Relaxed crystal structures

PO2Cl3 (Pc), relaxed in r2SCAN+D4:
{"group": "Pc", "cell": {"a": 6.19, "b": 4.853, "c": 12.13, "beta": 127.6}, "sites": [["P", "2a", 0, 1.0011, 0], ["O", "2a", 0.0037, 0.8157, 0.1069], ["O", "2a", 0.9919, 0.8189, 0.8997], ["Cl", "2a", -0.0014, 0.9813, 0.2359], ["Cl", "2a", 0.3257, 0.2437, 0.1056], ["Cl", "2a", 0.6812, 0.252, 0.9115]]}

AsO2Cl3 (Pc), relaxed in r2SCAN+D4:
{"group": "Pc", "cell": {"a": 6.275, "b": 4.862, "c": 12.31, "beta": 127.29}, "sites": [["As", "2a", 0, -0.007, 0], ["O", "2a", 0.0049, 0.7922, 0.1169], ["O", "2a", 0.9913, 0.7886, 0.8918], ["Cl", "2a", 0.9986, 0.9819, 0.2397], ["Cl", "2a", 0.3418, 0.2498, 0.1103], ["Cl", "2a", 0.6642, 0.2568, 0.9085]]}

PO2Cl3 (P21), relaxed in r2SCAN+D4:
{"group": "P2_1", "cell": {"a": 5.577, "b": 7.358, "c": 6.485, "beta": 106.89}, "sites": [["P", "2a", 0.2654, 0.256, 0.3762], ["O", "2a", 0.1417, 0.0616, 0.3308], ["O", "2a", 0.1067, 0.4164, 0.297], ["Cl", "2a", 0.0288, 0.0043, 0.0543], ["Cl", "2a", 0.3862, 0.2475, 0.6944], ["Cl", "2a", 0.5677, 0.2517, 0.2721]]}

AsO2Cl3 (P21), relaxed in r2SCAN+D4:
{"group": "P2_1", "cell": {"a": 5.687, "b": 7.4, "c": 6.622, "beta": 106.79}, "sites": [["As", "2a", 0.2645, 0.256, 0.3789], ["O", "2a", 0.1275, 0.0438, 0.3261], ["O", "2a", 0.0933, 0.4334, 0.298], ["Cl", "2a", 0.0254, 0.9987, 0.052], ["Cl", "2a", 0.3948, 0.2415, 0.7097], ["Cl", "2a", 0.5755, 0.2474, 0.2637]]}

AsO2Cl3 (P-1), relaxed in r2SCAN+D4:
{"group": "P-1", "cell": {"a": 9.261, "b": 4.828, "c": 6.261, "alpha": 91.03, "beta": 110.3, "gamma": 90.49}, "sites": [["As", "2i", 0.2381, 0.7199, 0.0109], ["O", "2i", 0.17, 0.5281, 0.1665], ["O", "2i", 0.323, 0.5213, 0.8517], ["Cl", "2i", 0.258, 0.5462, 0.5539], ["Cl", "2i", 0.4175, -0.0134, 0.2153], ["Cl", "2i", 0.075, -0.0257, 0.7799]]}

SeO2Cl2 (P21/c), relaxed in r2SCAN+D4:
{"group": "P2_1/c", "cell": {"a": 8.642, "b": 4.038, "c": 12.485, "beta": 104.62}, "sites": [["Se", "4e", 0.1822, 0.2342, 0.075], ["O", "4e", 0.1853, -0.0338, 0.1927], ["O", "4e", 0.1662, -0.0523, 0.9816], ["Cl", "4e", 0.1832, 0.2002, 0.3067], ["Cl", "4e", 0.4363, 0.3601, 0.1178]]}

AsO2Cl3 (Cc), relaxed in r2SCAN+D4:
{"group": "Cc", "cell": {"a": 9.876, "b": 6.714, "c": 9.136, "beta": 105.41}, "sites": [["As", "4a", 0, 0.3107, 0], ["O", "4a", 0.1082, 0.1898, 0.155], ["O", "4a", 0.8992, 0.1727, 0.8673], ["Cl", "4a", 0.0144, 0.0283, 0.2485], ["Cl", "4a", 0.1555, 0.4779, 0.9356], ["Cl", "4a", 0.8718, 0.5113, 0.0813]]}

Sb(ClO2)Cl2 (C2/c), relaxed in r2SCAN+D4:
{"group": "C2/c", "cell": {"a": 9.615, "b": 8.57, "c": 7.576, "beta": 102.32}, "sites": [["Sb", "4e", 0, 0.2919, 0.25], ["O", "8f", 0.1081, 0.1798, 0.4434], ["Cl", "4a", 0, 0, 0], ["Cl", "8f", 0.1642, 0.4499, 0.1604]]}

AsO2Cl3 (C2/c), relaxed in r2SCAN+D4:
{"group": "C2/c", "cell": {"a": 9.862, "b": 6.775, "c": 8.928, "beta": 105.04}, "sites": [["As", "4e", 0, 0.3044, 0.25], ["O", "8f", 0.1042, 0.1767, 0.3968], ["Cl", "4a", 0, 0, 0], ["Cl", "8f", 0.1435, 0.4863, 0.1758]]}

AsO2Cl3 (Cc), relaxed in r2SCAN:
{"group": "Cc", "cell": {"a": 10.011, "b": 6.867, "c": 9.231, "beta": 103.95}, "sites": [["As", "4a", 0, 0.3059, 0], ["O", "4a", 0.106, 0.189, 0.1522], ["O", "4a", 0.9024, 0.1705, 0.8714], ["Cl", "4a", 0.0154, 0.0311, 0.247], ["Cl", "4a", 0.1538, 0.4694, 0.934], ["Cl", "4a", 0.875, 0.5039, 0.0839]]}
